Relaxed point defects in RuB (P-6m2)

Each is one defect in a periodic cell, named by the atoms that it adds and removes. Nearby atoms may have rearranged, and its site needn't be the most stable one. Unless it was free, the lattice is the bulk crystal's, which may come from another functional.

Cu in place of one Ru atom (B32CuRu31), relaxed in r2SCAN:
64
Lattice="-1.4285 7.4226 -5.689 -7.1424 -2.4742 -5.689 -7.1424 -2.4742 5.689" pbc="T T T"
B -8.569 1.652 -7.11
B -9.999 4.122 -7.115
B -7.143 4.124 -7.118
Ru -8.563 -0.003 -5.689
Ru -5.717 -0.001 -5.689
Ru -12.862 2.473 -5.689
Ru -9.996 2.478 -5.689
Ru -7.146 2.476 -5.689
Ru -4.285 2.474 -5.689
Ru -5.718 4.951 -5.689
Ru -2.858 4.951 -5.689
B -12.851 -0.824 -4.269
B -9.998 -0.826 -4.275
B -7.141 -0.794 -4.253
B -14.259 1.635 -4.255
B -11.426 1.645 -4.269
B -8.569 1.652 -4.268
B -5.718 1.657 -4.266
B -9.999 4.122 -4.263
B -7.143 4.124 -4.26
B -4.294 4.123 -4.266
B -2.883 6.581 -4.253
Ru -7.142 -2.475 -2.883
Ru -12.855 -2.472 -2.843
Ru -10 -2.476 -2.847
Ru -14.287 -0.001 -2.848
Ru -11.426 -0.001 -2.844
Ru -8.57 0.001 -2.847
Ru -5.712 0.002 -2.847
Ru -2.857 -0.002 -2.842
Ru -12.856 2.477 -2.848
Ru -10 2.472 -2.843
Ru -7.145 2.473 -2.841
Ru -4.284 2.473 -2.845
Ru -1.427 2.475 -2.842
Ru -2.858 4.946 -2.847
Ru -5.714 4.951 -2.841
B -14.284 -3.268 -1.436
B -11.426 -3.295 -1.413
B -12.86 -0.817 -1.423
B -10 -0.825 -1.42
B -7.14 -0.824 -1.426
B -4.287 -0.828 -1.421
B -11.437 1.649 -1.423
B -8.573 1.646 -1.413
B -2.856 1.649 -1.414
B -5.709 1.65 -1.42
B -10.026 4.107 -1.436
B -7.117 4.109 -1.434
B -4.284 4.119 -1.42
Ru -9.997 -2.476 0
Ru -7.143 -2.474 0
Ru -8.568 -0.001 0
Ru -5.716 -0.005 0
Ru -2.85 -0.005 0
Cu -0.001 0 0
Ru -7.145 2.48 0
Ru -4.284 2.473 0
B -11.426 -3.295 1.413
B -10 -0.825 1.42
B -7.14 -0.824 1.426
B -4.287 -0.828 1.421
B -8.573 1.646 1.413
Ru -7.142 -2.475 2.883

Cu in place of one B atom (B31CuRu32), relaxed in r2SCAN:
64
Lattice="-1.4285 7.4226 -5.689 -7.1424 -2.4742 -5.689 -7.1424 -2.4742 5.689" pbc="T T T"
B -9.975 4.125 -9.954
Ru -8.559 4.833 -8.46
Ru -5.724 4.959 -8.528
B -11.437 1.66 -7.111
B -8.584 1.666 -7.128
B -9.999 4.116 -7.089
B -7.125 4.098 -7.081
Ru -8.672 0.063 -5.758
Ru -11.443 0.01 -5.686
Ru -12.866 2.484 -5.692
Ru -10.011 2.489 -5.686
Ru -7.14 2.455 -5.685
Ru -4.282 2.49 -5.687
Ru -5.707 4.949 -5.68
Ru -2.865 4.944 -5.687
Ru -8.56 4.951 -5.676
B -10 -0.803 -4.265
Cu -7.141 -0.822 -4.265
B -14.29 1.64 -4.265
B -8.587 1.645 -4.265
B -5.698 1.636 -4.265
B -11.449 1.667 -4.265
B -9.981 4.14 -4.265
B -7.147 4.114 -4.266
B -4.276 4.123 -4.265
Ru -5.707 4.949 -2.851
Ru -8.56 4.951 -2.854
Ru -9.977 -2.46 -2.846
Ru -14.279 -0.015 -2.844
Ru -11.443 0.01 -2.845
Ru -8.672 0.063 -2.773
Ru -5.605 0.054 -2.771
Ru -10.011 2.489 -2.845
Ru -7.14 2.455 -2.846
Ru -4.282 2.49 -2.843
Ru -2.865 4.944 -2.843
B -7.135 -0.824 -1.483
B -14.277 -3.298 -1.359
B -11.394 -3.295 -1.449
B -12.846 -0.814 -1.441
B -10.017 -0.815 -1.403
B -4.251 -0.82 -1.392
B -11.437 1.66 -1.42
B -8.584 1.666 -1.403
B -5.703 1.66 -1.4
B -2.874 1.659 -1.439
B -9.999 4.116 -1.442
B -7.125 4.098 -1.45
Ru -12.747 -2.42 -0.07
Ru -8.559 4.833 -0.071
Ru -9.979 -2.465 0.002
Ru -8.561 -0.001 0.01
Ru -5.707 -0.004 0.012
Ru -2.835 0.014 0.004
Ru -7.136 2.459 0.002
B -11.418 -3.284 1.424
B -9.983 -0.808 1.424
B -7.132 -0.826 1.424
B -4.276 -0.81 1.424
B -8.574 1.634 1.424
B -5.715 1.633 1.424
Ru -9.979 -2.465 2.845
Ru -8.561 -0.001 2.837
Ru -5.707 -0.004 2.835

Rh in place of one Ru atom (B32RhRu31), relaxed in r2SCAN:
64
Lattice="-1.4285 7.4226 -5.689 -7.1424 -2.4742 -5.689 -7.1424 -2.4742 5.689" pbc="T T T"
B -8.57 1.655 -7.111
B -10 4.124 -7.116
B -7.145 4.125 -7.115
Ru -8.571 0.006 -5.689
Ru -5.71 0.008 -5.689
Ru -12.851 2.473 -5.689
Ru -9.999 2.475 -5.689
Ru -7.144 2.477 -5.689
Ru -5.717 4.948 -5.689
Ru -2.862 4.941 -5.689
B -12.853 -0.825 -4.266
B -10.001 -0.824 -4.27
B -7.142 -0.796 -4.263
B -14.261 1.636 -4.262
B -11.426 1.647 -4.266
B -8.57 1.655 -4.267
B -5.714 1.655 -4.267
B -10 4.124 -4.262
B -7.145 4.125 -4.263
B -4.29 4.121 -4.267
B -2.881 6.583 -4.263
Ru -7.143 -2.474 -2.861
Ru -12.855 -2.472 -2.843
Ru -10.001 -2.474 -2.846
Ru -14.284 -0.001 -2.846
Ru -11.427 -0.001 -2.844
Ru -8.572 0.002 -2.846
Ru -5.712 0.002 -2.846
Ru -2.859 0 -2.843
Ru -12.855 2.474 -2.846
Ru -10 2.472 -2.843
Ru -7.142 2.473 -2.843
Ru -4.284 2.474 -2.845
Ru -1.429 2.476 -2.843
Ru -5.713 4.949 -2.843
Ru -2.858 4.946 -2.846
B -14.284 -3.271 -1.426
B -11.425 -3.298 -1.42
B -12.856 -0.819 -1.422
B -9.998 -0.826 -1.424
B -7.143 -0.825 -1.427
B -4.29 -0.828 -1.422
B -11.433 1.647 -1.422
B -8.57 1.646 -1.42
B -5.711 1.649 -1.423
B -2.858 1.65 -1.419
B -10.023 4.109 -1.426
B -7.119 4.11 -1.427
B -4.283 4.121 -1.423
Ru -9.998 -2.475 0
Ru -7.144 -2.473 0
Ru -11.426 -0.001 0
Ru -8.569 -0.001 0
Ru -5.715 -0.001 0
Ru -2.862 -0.003 0
Rh 0 0 0
Ru -7.139 2.47 0
Ru -4.284 2.473 0
B -11.425 -3.298 1.42
B -9.998 -0.826 1.424
B -7.143 -0.825 1.427
B -4.29 -0.828 1.422
B -8.57 1.646 1.42
Ru -7.143 -2.474 2.861

Rh in place of one B atom (B31RhRu32), relaxed in r2SCAN:
64
Lattice="-1.4285 7.4226 -5.689 -7.1424 -2.4742 -5.689 -7.1424 -2.4742 5.689" pbc="T T T"
Ru -8.547 4.752 -8.465
Ru -5.719 4.956 -8.528
B -11.44 1.661 -7.114
B -8.589 1.686 -7.137
B -10.006 4.117 -7.087
B -7.103 4.085 -7.073
Ru -8.763 0.116 -5.757
Ru -12.862 2.482 -5.692
Ru -10.022 2.511 -5.686
Ru -7.14 2.453 -5.682
Ru -4.281 2.501 -5.686
Ru -5.706 4.949 -5.678
Ru -2.874 4.937 -5.686
Ru -8.55 4.952 -5.688
B -10.062 -0.808 -4.265
Rh -7.165 -0.809 -4.265
B -14.249 1.594 -4.265
B -11.454 1.669 -4.265
B -8.613 1.703 -4.265
B -5.684 1.67 -4.265
B -7.152 4.116 -4.265
B -4.286 4.128 -4.265
B -9.954 4.16 -4.265
B -2.856 6.568 -4.265
Ru -5.706 4.949 -2.852
Ru -9.976 -2.458 -2.849
Ru -14.275 -0.037 -2.843
Ru -11.467 0.008 -2.845
Ru -8.763 0.116 -2.774
Ru -5.53 0.084 -2.777
Ru -10.022 2.511 -2.845
Ru -7.14 2.453 -2.849
Ru -4.28 2.501 -2.844
Ru -2.874 4.937 -2.844
Ru -8.55 4.952 -2.843
B -7.139 -0.822 -1.57
B -11.371 -3.306 -1.457
B -7.104 4.085 -1.457
B -12.85 -0.809 -1.443
B -10.036 -0.82 -1.394
B -4.229 -0.832 -1.384
B -11.44 1.661 -1.417
B -8.589 1.686 -1.394
B -5.708 1.665 -1.399
B -2.893 1.654 -1.447
B -10.006 4.117 -1.443
B -14.282 -3.297 -1.272
Ru -12.672 -2.391 -0.065
Ru -8.547 4.753 -0.066
Ru -9.959 -2.457 0.001
Ru -8.556 -0.004 -0.001
Ru -5.703 -0.013 0.001
Ru -2.833 0.016 0.007
Ru -7.133 2.437 0.001
Ru -4.325 2.482 0.003
B -11.359 -3.295 1.424
B -9.969 -0.79 1.424
B -7.125 -0.83 1.424
B -4.279 -0.805 1.424
B -8.581 1.613 1.424
B -5.718 1.598 1.424
Ru -9.959 -2.457 2.846
Ru -8.556 -0.004 2.848
Ru -5.703 -0.013 2.846

Nb in place of one Ru atom (B32NbRu31), relaxed in r2SCAN:
64
Lattice="-1.4285 7.4226 -5.689 -7.1424 -2.4742 -5.689 -7.1424 -2.4742 5.689" pbc="T T T"
B -10.068 4.087 -9.874
Ru -10.002 2.462 -8.521
B -11.424 1.644 -7.104
B -8.566 1.654 -7.1
B -9.994 4.128 -7.104
B -7.135 4.124 -7.108
Nb -7.142 -2.47 -5.688
Ru -11.424 0.002 -5.688
Ru -8.571 -0.003 -5.688
Ru -12.857 2.476 -5.688
Ru -9.993 2.48 -5.688
Ru -7.136 2.472 -5.688
Ru -4.282 2.477 -5.688
Ru -5.705 4.95 -5.688
B -12.846 -0.818 -4.271
B -9.994 -0.824 -4.266
B -11.424 1.644 -4.271
B -8.566 1.654 -4.275
B -5.705 1.654 -4.27
B -9.994 4.128 -4.272
B -7.135 4.124 -4.267
B -4.281 4.12 -4.27
B -7.141 -0.741 -4.185
B -14.211 1.611 -4.185
Ru -12.844 -2.459 -2.855
Ru -2.871 0.003 -2.854
Ru -10.002 2.462 -2.855
Ru -7.134 2.463 -2.853
Ru -1.434 2.491 -2.853
Ru -5.696 4.953 -2.853
Ru -10.013 -2.472 -2.833
Ru -7.138 -2.472 -2.845
Ru -14.276 -0.011 -2.834
Ru -11.418 -0.002 -2.84
Ru -8.576 0.017 -2.833
Ru -5.701 0.015 -2.832
Ru -12.839 2.479 -2.834
Ru -4.275 2.473 -2.846
B -10.068 4.087 -1.501
B -7.068 4.086 -1.501
B -11.431 -3.3 -1.411
B -12.847 -0.82 -1.417
B -9.997 -0.822 -1.401
B -7.14 -0.824 -1.415
B -4.283 -0.825 -1.411
B -11.423 1.646 -1.417
B -8.568 1.659 -1.411
B -5.703 1.656 -1.415
B -2.851 1.65 -1.42
Ru -12.858 -2.482 0.001
Ru -9.998 -2.47 0.001
Ru -7.139 -2.472 0.001
Ru -8.57 0.004 0.001
Ru -5.712 -0.002 0.001
Ru -2.851 0.008 0.001
Ru -9.99 2.486 0.001
Ru -7.141 2.48 0.001
B -11.431 -3.299 1.414
B -9.997 -0.822 1.404
B -7.14 -0.824 1.417
B -4.283 -0.825 1.414
B -8.568 1.659 1.414
Ru -7.138 -2.472 2.848
B -7.141 -0.741 4.188

Nb in place of one B atom (B31NbRu32), relaxed in r2SCAN:
64
Lattice="-1.4285 7.4226 -5.689 -7.1424 -2.4742 -5.689 -7.1424 -2.4742 5.689" pbc="T T T"
Ru -5.716 4.95 -8.528
Ru -8.56 4.756 -8.425
B -8.58 1.709 -7.154
B -10.038 4.106 -7.068
B -7.086 4.09 -7.058
Ru -8.758 0.108 -5.8
Ru -12.858 2.475 -5.695
Ru -10.021 2.499 -5.682
Ru -7.141 2.458 -5.686
Ru -4.286 2.493 -5.684
Ru -8.559 4.944 -5.684
Ru -5.699 4.94 -5.675
Ru -2.874 4.939 -5.684
B -10.047 -0.821 -4.267
Nb -7.163 -0.813 -4.267
B -14.257 1.625 -4.267
B -11.452 1.663 -4.267
B -8.598 1.689 -4.267
B -5.699 1.665 -4.267
B -9.972 4.15 -4.267
B -7.149 4.117 -4.267
B -4.277 4.119 -4.267
B -2.863 6.578 -4.267
Ru -14.279 -0.019 -2.853
Ru -11.46 0.007 -2.851
Ru -10.021 2.499 -2.851
Ru -5.699 4.94 -2.859
Ru -9.984 -2.467 -2.848
Ru -7.141 2.458 -2.848
Ru -4.286 2.493 -2.849
Ru -8.559 4.944 -2.85
Ru -2.874 4.939 -2.849
Ru -8.758 0.108 -2.734
Ru -5.542 0.087 -2.736
B -11.37 -3.331 -1.475
B -12.86 -0.782 -1.465
B -7.143 -0.825 -1.468
B -2.913 1.628 -1.465
B -10.038 4.106 -1.465
B -7.086 4.09 -1.475
B -14.285 -3.299 -1.377
B -4.228 -0.857 -1.369
B -10.055 -0.846 -1.379
B -11.434 1.653 -1.42
B -8.58 1.709 -1.379
B -5.718 1.692 -1.379
B -4.292 4.127 -1.425
Ru -12.684 -2.388 -0.109
Ru -8.56 4.756 -0.109
Ru -9.98 -2.47 0.008
Ru -8.568 -0.002 0.003
Ru -5.704 -0.008 0.005
Ru -2.842 0.007 0.003
Ru -7.136 2.455 0.008
Ru -4.318 2.481 0.007
B -11.393 -3.31 1.422
B -9.981 -0.804 1.422
B -7.134 -0.829 1.422
B -4.283 -0.816 1.422
B -8.58 1.623 1.422
B -5.723 1.613 1.422
Ru -9.98 -2.47 2.836
Ru -8.568 -0.002 2.841
Ru -5.704 -0.008 2.839

Ag in place of one Ru atom (AgB32Ru31), relaxed in r2SCAN:
64
Lattice="-1.4285 7.4226 -5.689 -7.1424 -2.4742 -5.689 -7.1424 -2.4742 5.689" pbc="T T T"
B -8.571 1.659 -7.102
B -9.995 4.125 -7.12
B -7.146 4.126 -7.122
Ru -8.572 0.011 -5.689
Ru -5.71 0.014 -5.689
Ru -12.845 2.471 -5.689
Ru -9.997 2.481 -5.689
Ru -7.146 2.479 -5.689
Ru -5.72 4.949 -5.689
Ru -2.867 4.938 -5.689
B -12.846 -0.825 -4.269
B -10.006 -0.821 -4.271
B -11.422 1.641 -4.269
B -8.571 1.659 -4.276
B -5.713 1.663 -4.269
B -9.995 4.125 -4.258
B -7.146 4.126 -4.256
B -4.296 4.116 -4.269
B -7.142 -0.693 -4.212
B -14.172 1.584 -4.213
B -2.971 6.532 -4.212
Ru -7.142 -2.474 -2.883
Ru -12.847 -2.466 -2.848
Ru -10.011 -2.472 -2.841
Ru -14.283 -0.012 -2.842
Ru -11.425 -0.002 -2.842
Ru -8.579 0.009 -2.841
Ru -5.705 0.009 -2.841
Ru -2.869 0.002 -2.848
Ru -12.845 2.479 -2.842
Ru -10.002 2.462 -2.848
Ru -7.141 2.462 -2.847
Ru -4.282 2.472 -2.847
Ru -1.436 2.483 -2.848
Ru -2.86 4.936 -2.841
Ru -5.703 4.953 -2.847
B -14.285 -3.167 -1.477
B -10.114 4.057 -1.477
B -7.03 4.058 -1.476
B -11.421 -3.293 -1.414
B -12.855 -0.811 -1.42
B -9.999 -0.825 -1.411
B -7.142 -0.83 -1.431
B -4.294 -0.83 -1.413
B -11.439 1.642 -1.42
B -8.572 1.641 -1.414
B -5.704 1.649 -1.42
B -2.864 1.653 -1.418
B -4.28 4.115 -1.42
Ru -9.994 -2.477 0
Ru -7.142 -2.474 0
Ru -11.426 -0.001 0
Ru -8.566 -0.003 0
Ru -5.719 -0.005 0
Ru -2.867 -0.004 0
Ru -7.134 2.466 0
Ru -4.282 2.472 0
Ag -8.57 4.948 0
B -11.421 -3.293 1.414
B -9.999 -0.825 1.411
B -7.142 -0.83 1.431
B -4.294 -0.83 1.413
B -8.572 1.641 1.414
Ru -7.142 -2.474 2.883

Ag in place of one B atom (AgB31Ru32), relaxed in r2SCAN:
64
Lattice="-1.4285 7.4226 -5.689 -7.1424 -2.4742 -5.689 -7.1424 -2.4742 5.689" pbc="T T T"
Ru -5.731 4.963 -8.526
Ru -8.553 4.758 -8.422
B -11.448 1.666 -7.111
B -8.593 1.68 -7.138
B -10.005 4.111 -7.077
B -7.111 4.08 -7.062
Ru -8.743 0.104 -5.793
Ru -11.46 0.017 -5.685
Ru -7.139 2.443 -5.682
Ru -12.873 2.488 -5.694
Ru -10.026 2.5 -5.685
Ru -4.279 2.501 -5.688
Ru -8.554 4.949 -5.671
Ru -5.704 4.947 -5.675
Ru -2.873 4.937 -5.688
B -10.036 -0.792 -4.265
Ag -7.144 -0.818 -4.265
B -14.279 1.609 -4.265
B -5.677 1.649 -4.265
B -11.468 1.677 -4.265
B -8.613 1.671 -4.265
B -7.148 4.107 -4.265
B -4.273 4.121 -4.265
B -9.972 4.151 -4.265
B -2.834 6.573 -4.265
Ru -8.554 4.949 -2.859
Ru -5.704 4.947 -2.855
Ru -9.967 -2.454 -2.849
Ru -14.277 -0.031 -2.843
Ru -11.46 0.017 -2.846
Ru -7.14 2.443 -2.849
Ru -10.026 2.501 -2.846
Ru -4.279 2.501 -2.843
Ru -2.873 4.936 -2.843
Ru -8.743 0.104 -2.738
Ru -5.536 0.086 -2.732
B -11.371 -3.297 -1.469
B -12.844 -0.806 -1.454
B -7.132 -0.826 -1.493
B -10.005 4.111 -1.454
B -7.111 4.08 -1.469
B -10.033 -0.814 -1.393
B -4.228 -0.823 -1.373
B -11.448 1.666 -1.42
B -8.593 1.68 -1.393
B -5.702 1.668 -1.388
B -2.891 1.66 -1.449
B -14.275 -3.3 -1.349
Ru -12.678 -2.388 -0.109
Ru -8.553 4.758 -0.109
Ru -9.965 -2.459 0.001
Ru -8.559 -0.003 0.013
Ru -5.702 -0.008 0.018
Ru -2.825 0.02 0.007
Ru -7.135 2.444 0.001
B -11.385 -3.277 1.424
B -9.975 -0.798 1.424
B -7.128 -0.829 1.424
B -4.27 -0.805 1.424
B -8.578 1.621 1.424
B -5.72 1.619 1.424
Ru -9.965 -2.459 2.846
Ru -8.559 -0.003 2.834
Ru -5.702 -0.008 2.83

Li in place of one Ru atom (B32LiRu31), relaxed in r2SCAN:
64
Lattice="-1.4285 7.4226 -5.689 -7.1424 -2.4742 -5.689 -7.1424 -2.4742 5.689" pbc="T T T"
B -9.994 4.126 -9.917
Ru -9.997 2.474 -8.531
B -11.425 1.644 -7.105
B -8.563 1.652 -7.108
B -10 4.123 -7.104
B -7.14 4.126 -7.107
Li -7.142 -2.47 -5.688
Ru -11.418 -0.001 -5.688
Ru -8.549 -0.008 -5.688
Ru -5.72 -0.003 -5.688
Ru -12.87 2.469 -5.688
Ru -9.993 2.477 -5.688
Ru -7.139 2.474 -5.688
Ru -5.708 4.953 -5.688
Ru -2.854 4.962 -5.688
B -12.846 -0.818 -4.27
B -9.975 -0.834 -4.282
B -11.425 1.644 -4.27
B -8.563 1.652 -4.267
B -5.713 1.656 -4.263
B -10 4.123 -4.272
B -7.14 4.126 -4.268
B -4.286 4.126 -4.263
B -7.138 -0.824 -4.228
B -14.287 1.655 -4.232
Ru -7.139 -2.472 -2.86
Ru -12.851 -2.469 -2.845
Ru -9.999 -2.477 -2.841
Ru -14.281 0.002 -2.844
Ru -11.42 0 -2.845
Ru -8.565 0.008 -2.841
Ru -5.709 0.005 -2.842
Ru -12.852 2.477 -2.844
Ru -9.997 2.474 -2.845
Ru -7.139 2.476 -2.842
Ru -4.277 2.474 -2.842
Ru -5.71 4.951 -2.842
B -9.994 4.126 -1.458
B -7.145 4.129 -1.454
B -11.439 -3.304 -1.402
B -12.855 -0.819 -1.423
B -9.995 -0.823 -1.419
B -7.138 -0.817 -1.415
B -4.28 -0.827 -1.419
B -2.833 1.64 -1.404
B -11.429 1.652 -1.423
B -8.568 1.669 -1.402
B -5.704 1.657 -1.416
Ru -10.003 -2.475 0.001
Ru -7.143 -2.469 0.001
Ru -11.423 0.002 0.001
Ru -8.568 0.01 0.001
Ru -5.71 0 0.001
Ru -2.835 -0.009 0.001
Ru -7.141 2.495 0.001
B -11.439 -3.304 1.405
B -9.995 -0.823 1.422
B -7.138 -0.817 1.417
B -4.28 -0.827 1.422
B -8.568 1.669 1.405
Ru -9.999 -2.477 2.844
Ru -8.564 0.008 2.844
Ru -7.139 -2.472 2.863
B -7.138 -0.824 4.231

Li in place of one B atom (B31LiRu32), relaxed in r2SCAN:
64
Lattice="-1.4285 7.4226 -5.689 -7.1424 -2.4742 -5.689 -7.1424 -2.4742 5.689" pbc="T T T"
B -9.96 4.154 -9.956
Ru -8.566 4.886 -8.476
Ru -5.729 4.957 -8.531
B -8.584 1.653 -7.128
B -9.996 4.117 -7.093
B -7.142 4.104 -7.092
Ru -11.437 0.006 -5.686
Ru -8.626 0.032 -5.745
Ru -12.871 2.483 -5.692
Ru -10.009 2.479 -5.686
Ru -7.143 2.454 -5.688
Ru -4.289 2.48 -5.687
Ru -5.712 4.947 -5.684
Ru -2.864 4.948 -5.687
B -9.962 -0.804 -4.267
Li -7.144 -0.824 -4.267
B -8.57 1.607 -4.267
B -5.721 1.601 -4.267
B -14.316 1.674 -4.267
B -11.446 1.66 -4.267
B -9.993 4.128 -4.267
B -7.148 4.11 -4.267
B -4.283 4.122 -4.267
Ru -9.982 -2.463 -2.846
Ru -14.284 -0.008 -2.848
Ru -11.437 0.006 -2.848
Ru -8.626 0.032 -2.788
Ru -5.657 0.027 -2.787
Ru -10.009 2.479 -2.848
Ru -7.143 2.454 -2.846
Ru -4.289 2.48 -2.846
Ru -5.712 4.947 -2.85
Ru -2.864 4.948 -2.846
B -7.139 -0.826 -1.471
B -14.282 -3.301 -1.374
B -11.411 -3.29 -1.442
B -12.849 -0.824 -1.44
B -10.009 -0.815 -1.406
B -4.268 -0.816 -1.403
B -5.707 1.65 -1.404
B -11.435 1.654 -1.423
B -8.584 1.653 -1.406
B -2.867 1.659 -1.439
B -9.996 4.117 -1.44
B -7.142 4.104 -1.442
B -4.293 4.128 -1.421
Ru -12.8 -2.447 -0.057
Ru -8.566 4.886 -0.057
Ru -9.993 -2.471 0.003
Ru -7.137 -2.472 0.012
Ru -8.565 -0.004 0.011
Ru -5.713 -0.005 0.012
Ru -2.839 0.011 0.001
Ru -7.142 2.467 0.003
B -11.464 -3.284 1.422
B -9.996 -0.817 1.422
B -7.138 -0.827 1.422
B -4.277 -0.813 1.422
B -8.576 1.643 1.422
B -5.715 1.641 1.422
Ru -9.993 -2.471 2.841
Ru -7.137 -2.472 2.833
Ru -8.565 -0.004 2.834
Ru -5.713 -0.005 2.833

Mg in place of one Ru atom (B32MgRu31), relaxed in r2SCAN:
64
Lattice="-1.4285 7.4226 -5.689 -7.1424 -2.4742 -5.689 -7.1424 -2.4742 5.689" pbc="T T T"
B -10.061 4.09 -9.872
B -11.422 1.64 -7.104
B -8.564 1.657 -7.102
B -9.996 4.126 -7.104
B -7.14 4.127 -7.108
Mg -7.14 -2.471 -5.688
Ru -11.418 -0.001 -5.688
Ru -8.557 0.002 -5.688
Ru -5.719 0.002 -5.688
Ru -12.859 2.469 -5.688
Ru -9.993 2.48 -5.688
Ru -7.138 2.474 -5.688
Ru -5.708 4.952 -5.688
Ru -2.858 4.958 -5.688
B -12.841 -0.819 -4.271
B -9.981 -0.831 -4.279
B -11.422 1.64 -4.271
B -8.564 1.657 -4.273
B -5.708 1.659 -4.266
B -9.996 4.126 -4.272
B -7.14 4.127 -4.267
B -4.287 4.12 -4.266
B -7.14 -0.748 -4.183
B -14.22 1.616 -4.184
Ru -7.139 -2.472 -2.862
Ru -2.868 0 -2.851
Ru -1.43 2.49 -2.851
Ru -12.845 -2.463 -2.85
Ru -10.01 -2.474 -2.835
Ru -14.278 -0.008 -2.839
Ru -11.418 -0.002 -2.843
Ru -8.572 0.016 -2.835
Ru -5.703 0.011 -2.836
Ru -12.842 2.479 -2.839
Ru -10 2.466 -2.85
Ru -7.135 2.466 -2.848
Ru -4.275 2.473 -2.843
Ru -2.858 4.94 -2.836
Ru -5.7 4.953 -2.848
B -10.061 4.09 -1.504
B -7.077 4.091 -1.502
B -11.437 -3.303 -1.401
B -12.85 -0.815 -1.42
B -9.996 -0.822 -1.408
B -7.139 -0.822 -1.415
B -4.285 -0.828 -1.413
B -11.429 1.646 -1.42
B -2.839 1.644 -1.407
B -8.568 1.666 -1.401
B -5.699 1.655 -1.415
Ru -10.001 -2.474 0.001
Ru -7.142 -2.47 0.001
Ru -11.424 0.002 0.001
Ru -8.568 0.008 0.001
Ru -5.712 -0.001 0.001
Ru -2.848 -0.007 0.001
Ru -7.136 2.486 0.001
B -11.437 -3.303 1.404
B -9.996 -0.822 1.411
B -7.139 -0.822 1.417
B -4.285 -0.828 1.416
B -8.568 1.666 1.404
Ru -7.139 -2.472 2.865
B -7.14 -0.748 4.185

Mg in place of one B atom (B31MgRu32), relaxed in r2SCAN:
64
Lattice="-1.4285 7.4226 -5.689 -7.1424 -2.4742 -5.689 -7.1424 -2.4742 5.689" pbc="T T T"
B -9.968 4.128 -9.956
Ru -5.729 4.957 -8.528
Ru -8.564 4.821 -8.439
B -8.586 1.674 -7.14
B -10.012 4.11 -7.079
B -7.121 4.093 -7.072
Ru -8.685 0.066 -5.781
Ru -11.447 0.011 -5.684
Ru -12.871 2.483 -5.695
Ru -10.018 2.485 -5.684
Ru -7.142 2.451 -5.687
Ru -4.286 2.487 -5.687
Ru -8.563 4.947 -5.674
Ru -5.706 4.944 -5.679
Ru -2.868 4.943 -5.687
B -9.995 -0.799 -4.267
Mg -7.145 -0.823 -4.267
B -14.303 1.648 -4.267
B -8.591 1.633 -4.267
B -5.702 1.62 -4.267
B -11.457 1.666 -4.267
B -9.987 4.136 -4.267
B -7.149 4.109 -4.267
B -4.277 4.119 -4.267
Ru -8.563 4.947 -2.86
Ru -5.706 4.944 -2.855
Ru -9.979 -2.463 -2.847
Ru -14.283 -0.013 -2.849
Ru -11.447 0.011 -2.849
Ru -8.685 0.066 -2.753
Ru -10.018 2.485 -2.849
Ru -7.142 2.451 -2.847
Ru -4.286 2.487 -2.847
Ru -2.868 4.943 -2.847
Ru -5.601 0.058 -2.75
B -11.39 -3.302 -1.462
B -12.851 -0.807 -1.455
B -7.138 -0.827 -1.462
B -2.886 1.651 -1.45
B -10.012 4.11 -1.455
B -7.121 4.093 -1.462
B -14.281 -3.301 -1.382
B -10.028 -0.824 -1.394
B -4.248 -0.828 -1.383
B -11.439 1.656 -1.423
B -8.586 1.674 -1.394
B -5.708 1.668 -1.39
B -4.297 4.13 -1.421
Ru -12.743 -2.416 -0.095
Ru -8.564 4.821 -0.095
Ru -9.987 -2.469 0.005
Ru -8.566 -0.003 0.013
Ru -5.709 -0.006 0.015
Ru -2.836 0.011 0.002
Ru -7.14 2.461 0.005
B -11.436 -3.283 1.422
B -9.989 -0.811 1.422
B -7.137 -0.828 1.422
B -4.276 -0.812 1.422
B -8.577 1.633 1.422
B -5.718 1.632 1.422
Ru -9.987 -2.469 2.84
Ru -8.566 -0.003 2.832
Ru -5.709 -0.006 2.829

Fe in place of one Ru atom (B32FeRu31, net moment 0.6 μB), relaxed in r2SCAN:
64
Lattice="-1.4285 7.4226 -5.689 -7.1424 -2.4742 -5.689 -7.1424 -2.4742 5.689" pbc="T T T"
B -9.961 4.144 -9.98
Ru -9.994 2.48 -8.535
Ru -7.142 2.48 -8.536
Ru -5.716 4.952 -8.536
B -8.566 1.646 -7.113
B -11.427 1.652 -7.11
B -9.998 4.122 -7.112
B -7.136 4.124 -7.113
Fe -7.139 -2.472 -5.687
Ru -11.424 0.003 -5.688
Ru -8.559 -0.013 -5.688
Ru -12.869 2.478 -5.688
Ru -9.995 2.475 -5.688
Ru -7.141 2.475 -5.688
Ru -4.283 2.477 -5.688
Ru -5.711 4.953 -5.688
B -7.137 -0.86 -4.29
B -12.854 -0.819 -4.265
B -9.993 -0.824 -4.268
B -8.566 1.646 -4.263
B -5.715 1.65 -4.264
B -14.314 1.67 -4.292
B -11.427 1.652 -4.265
B -9.998 4.122 -4.263
B -7.136 4.124 -4.262
B -4.283 4.132 -4.264
Ru -7.138 -2.472 -2.865
Ru -12.854 -2.475 -2.84
Ru -9.989 -2.474 -2.846
Ru -11.425 0.003 -2.843
Ru -8.563 -0.003 -2.846
Ru -5.712 -0.001 -2.846
Ru -9.994 2.48 -2.84
Ru -7.142 2.48 -2.84
Ru -4.283 2.477 -2.843
Ru -5.716 4.952 -2.84
B -11.425 -3.296 -1.419
B -12.857 -0.824 -1.422
B -9.996 -0.822 -1.423
B -7.136 -0.818 -1.423
B -4.276 -0.822 -1.424
B -11.425 1.658 -1.422
B -8.568 1.652 -1.419
B -5.712 1.655 -1.421
B -2.851 1.65 -1.418
B -9.961 4.144 -1.395
B -7.172 4.144 -1.394
Ru -12.859 -2.486 0.001
Ru -9.995 -2.473 0.001
Ru -7.138 -2.472 0.002
Ru -8.566 0.002 0.001
Ru -5.709 0.003 0.001
Ru -2.836 0.003 0.001
Ru -9.987 2.489 0.001
Ru -7.148 2.489 0.001
B -11.425 -3.296 1.422
B -9.997 -0.822 1.426
B -7.136 -0.818 1.426
B -4.276 -0.822 1.426
B -8.568 1.652 1.421
Ru -9.989 -2.474 2.849
Ru -8.563 -0.003 2.849
Ru -7.138 -2.472 2.869
B -7.138 -0.86 4.293
